Relaxed crystal structures

Zr3Co2In3 (P-62m), relaxed in r2SCAN:
{"group": "P-62m", "cell": {"a": 7.319, "c": 3.289}, "sites": [["Zr", "3f", 0.4239, 0, 0], ["Co", "2d", "1/3", "2/3", 0.5], ["In", "3g", 0.7654, 0, 0.5]]}

ZrCoGe (Pnma), relaxed in r2SCAN:
{"group": "Pnma", "cell": {"a": 6.542, "b": 4.03, "c": 7.104}, "sites": [["Zr", "4c", 0.0017, 0.25, 0.2061], ["Co", "4c", 0.3511, 0.25, 0.9308], ["Ge", "4c", 0.2229, 0.25, 0.6004]]}

ZrCoSn (P-62m), relaxed in r2SCAN:
{"group": "P-62m", "cell": {"a": 7.137, "c": 3.598}, "sites": [["Zr", "3f", 0.3945, 0, 0], ["Co", "1a", 0, 0, 0], ["Co", "2d", "1/3", "2/3", 0.5], ["Sn", "3g", 0.736, 0, 0.5]]}

Zr9Co7In14 (Fm-3m), relaxed in r2SCAN:
{"group": "Fm-3m", "cell": {"a": 13.278}, "sites": [["Zr", "4a", 0, 0, 0], ["Zr", "32f", 0.3789, 0.3789, 0.3789], ["Co", "4b", 0.5, 0.5, 0.5], ["Co", "24e", 0.2776, 0, 0], ["In", "8c", 0.25, 0.25, 0.25], ["In", "48h", 0, 0.1707, 0.1707]]}

ZrCoGa (P-62m), relaxed in r2SCAN:
{"group": "P-62m", "cell": {"a": 7.006, "c": 3.277}, "sites": [["Zr", "3f", 0.3998, 0, 0], ["Co", "1a", 0, 0, 0], ["Co", "2d", "1/3", "2/3", 0.5], ["Ga", "3g", 0.7348, 0, 0.5]]}

Zr2Co2In (P4/mbm), relaxed in r2SCAN:
{"group": "P4/mbm", "cell": {"a": 7.23, "c": 3.336}, "sites": [["Zr", "4g", 0.1738, 0.6738, 0], ["Co", "4h", 0.3826, 0.8826, 0.5], ["In", "2b", 0, 0, 0.5]]}

Zr6Co16Zn7 (Fm-3m), relaxed in r2SCAN:
{"group": "Fm-3m", "cell": {"a": 11.655}, "sites": [["Zr", "24e", 0.2807, 0, 0], ["Co", "32f", 0.1245, 0.1245, 0.1245], ["Co", "32f", 0.324, 0.324, 0.324], ["Zn", "4a", 0, 0, 0], ["Zn", "24d", 0, 0.25, 0.25]]}
